Relaxed structures: P-4m2 AlInP2(112) [zincblende (110)] on P42/mnm ZnF2(100)

1 cell of AlInP2(112) on 3 of ZnF2(100), with [1-10] along [01-1]; the film is strained by +1.3% and −4.3% in the plane and +1.0% along its normal. The learned potential PET-MAD placed the film on the substrate, for up to three pairs of terminations. DFT then relaxed up to 6 Å on each side of the interface, with the rest of the substrate held and the rest of the film rigid, and the same atoms of each slab alone.

The interface (9 Al, 48 F, 9 In, 18 P and 24 Zn atoms), relaxed in r2SCAN+rVV10:
108
Lattice="3.132 4.683 0 -6.264 4.683 0 0 0 50.4" pbc="T T F"
F -0.003 1.724 6.977
F -3.135 6.407 6.977
F -0.003 6.407 6.977
Zn -1.568 2.306 7.951
Zn -4.7 6.989 7.951
Zn -1.568 6.989 7.951
F -3.133 3.37 8.827
F -0.001 3.37 8.827
F -3.133 8.053 8.827
F -4.697 5.656 9.441
F -1.565 5.656 9.441
F 1.568 5.656 9.441
Zn 0.001 0.006 10.326
Zn -3.131 4.689 10.326
Zn 0.001 4.689 10.326
F -4.696 3.748 11.229
F -1.564 3.747 11.229
F 1.568 3.747 11.229
F 0 1.41 11.764
F -3.132 6.093 11.764
F 0 6.093 11.764
Zn -1.566 2.341 12.67
Zn 1.566 2.341 12.67
Zn -1.566 7.024 12.67
F -3.132 3.265 13.594
F 0 3.265 13.594
F -3.132 7.948 13.594
F -4.698 5.606 14.088
F -1.566 5.606 14.088
F 1.566 5.606 14.088
Zn 0 0 15.012
Zn -3.132 4.683 15.012
Zn 0 4.683 15.012
F -4.698 3.76 15.935
F -1.566 3.759 15.935
F 1.566 3.759 15.935
F 0 1.418 16.43
F -3.132 6.101 16.43
F 0 6.101 16.43
Zn -1.566 2.341 17.353
Zn 1.566 2.341 17.353
Zn -1.566 7.024 17.353
F -3.132 3.265 18.277
F 0 3.265 18.277
F -3.132 7.948 18.277
F -4.698 5.606 18.771
F -1.566 5.606 18.771
F 1.566 5.606 18.771
Zn 0 0 19.695
Zn -3.132 4.683 19.695
Zn 0 4.683 19.695
F 1.56 3.721 20.533
F -4.676 3.707 20.557
F -1.581 3.718 20.576
F 0.034 1.374 21.15
F -3.136 6.004 21.158
F -0.019 6.012 21.316
Zn -1.537 2.363 21.996
Zn -4.654 6.964 22.07
Zn -1.661 7.148 22.078
F 0.061 3.389 22.716
F -3.214 8.021 22.82
F -3.154 3.281 23.048
F -1.76 5.76 23.533
F -1.391 1.096 23.556
Zn 0.005 4.974 23.831
F -4.792 5.684 23.769
Zn -3.224 4.597 24.522
F -1.074 3.736 24.945
Zn -0.085 0.934 25.136
F -3.375 8.4 25.52
F 0.315 5.547 25.753
Al -0.688 4.439 26.701
P -3.001 4.798 26.787
P 0.005 2.205 27.033
In -3.808 7.115 27.183
P 0.122 5.689 28.761
In -3.696 3.436 28.876
Al -0.689 1.141 29.018
P -3.039 8.293 29.193
P 0.144 2.308 30.908
P -3.102 4.689 31.032
In -0.608 4.723 30.969
Al -3.783 6.965 31.011
P -2.975 8.123 32.916
In -0.615 1.159 33.021
Al -3.777 3.505 32.998
P 0.026 5.909 33.103
P -2.984 4.618 34.941
Al -0.654 4.682 35.023
In -3.756 7.019 35.046
P 0.017 2.403 35.127
Al -0.663 1.177 37.048
P 0.14 5.795 36.966
In -3.764 3.514 37.071
P -3.124 8.264 37.152
P 0.114 2.25 39.02
Al -3.812 7.018 39.044
In -0.627 4.661 39.064
P -3.123 4.735 39.195
P -3 8.164 40.963
In -0.656 1.194 41.23
Al -3.807 3.515 41.155
P -0.016 5.908 41.189
Al -0.928 4.352 42.679
In -3.957 6.688 42.714
P -3.149 4.403 43.251
P -0.031 2.361 43.432

The strained slab of P-4m2 AlInP2(112) [zincblende (110)] alone (9 Al, 9 In and 18 P atoms), relaxed in r2SCAN+rVV10:
36
Lattice="3.132 4.683 0 -6.264 4.683 0 0 0 30.24" pbc="T T F"
P -2.982 4.545 6.707
P -0.128 2.173 6.894
In -3.974 6.711 7.411
Al -0.837 4.294 7.482
In -3.736 3.518 8.929
Al -0.638 1.164 8.977
P 0.159 5.784 8.978
P -3.093 8.252 9.168
P 0.155 2.262 10.964
P -3.125 4.704 11.128
In -0.627 4.664 11.114
Al -3.769 6.998 11.088
P -2.973 8.132 13.005
In -0.613 1.168 13.11
Al -3.776 3.514 13.087
P 0.027 5.918 13.191
P -2.982 4.627 15.03
Al -0.652 4.691 15.112
In -3.754 7.028 15.135
P 0.019 2.412 15.216
Al -0.661 1.186 17.137
P 0.141 5.804 17.055
In -3.763 3.523 17.16
P -3.122 8.273 17.241
P 0.116 2.259 19.109
Al -3.81 7.027 19.132
In -0.626 4.67 19.152
P -3.122 4.744 19.284
P -2.998 8.173 21.052
Al -3.805 3.524 21.244
In -0.654 1.203 21.319
P -0.014 5.917 21.278
Al -0.927 4.361 22.768
In -3.955 6.697 22.802
P -3.147 4.412 23.34
P -0.03 2.37 23.521
